Relaxed surfaces of NHf2Hg2 (P-3m1)

Miller indices refer to the conventional cell with roughly a = 3.2 Å, c = 9.9 Å. A slab's termination, or an adsorbate's site, needn't be the most stable one. Unless it was free, the lattice is the bulk crystal's, which may come from another functional.

A (0001) slab (2 Hf, 2 Hg and 1 N atoms), relaxed in RPBE:
5
Lattice="3.3307 0 0 -1.6654 2.8845 0 0 0 22.1378" pbc="T T F"
Hg 0 1.923 7.446
Hf 1.665 0.961 9.853
N 0 0 11.069
Hf 0 1.923 12.285
Hg 1.665 0.961 14.692

A (0001) slab with O added as an adsorbate (8 Hf, 8 Hg, 4 N and 1 O atoms), relaxed in RPBE with the first 12 atoms held:
21
Lattice="6.6614 0 0 -3.3307 5.7689 0 0 0 22.1378" pbc="T T F"
Hg 0 1.923 6.196
Hg 3.331 1.923 6.196
Hg -1.665 4.807 6.196
Hg 1.665 4.807 6.196
Hf 1.665 0.961 8.603
Hf 4.996 0.961 8.603
Hf 0 3.846 8.603
Hf 3.331 3.846 8.603
N 0 0 9.819
N 3.331 0 9.819
N -1.665 2.884 9.819
N 1.665 2.884 9.819
Hf 3.331 1.91 10.989
Hf -1.654 4.814 10.99
Hf 1.654 4.814 10.989
Hf 0 1.923 11.163
Hg 1.698 0.943 13.424
Hg 4.963 0.942 13.423
Hg 3.33 3.846 13.355
Hg 0 3.883 13.424
O 3.33 0 14.72

A (0001) slab with O added as an adsorbate (8 Hf, 8 Hg, 4 N and 1 O atoms), relaxed in RPBE with the first 12 atoms held:
21
Lattice="6.6614 0 0 -3.3307 5.7689 0 0 0 22.1378" pbc="T T F"
Hg 0 1.923 6.196
Hg 3.331 1.923 6.196
Hg -1.665 4.807 6.196
Hg 1.665 4.807 6.196
Hf 1.665 0.961 8.603
Hf 4.996 0.961 8.603
Hf 0 3.846 8.603
Hf 3.331 3.846 8.603
N 0 0 9.819
N 3.331 0 9.819
N -1.665 2.884 9.819
N 1.665 2.884 9.819
Hf 0 1.923 10.964
Hf 3.331 1.926 11.042
Hf -1.668 4.806 11.042
Hf 1.668 4.806 11.042
Hg 1.627 0.984 13.374
Hg 5.034 0.984 13.374
Hg 0 3.802 13.374
Hg 3.331 3.846 13.449
O 0 1.923 14.688
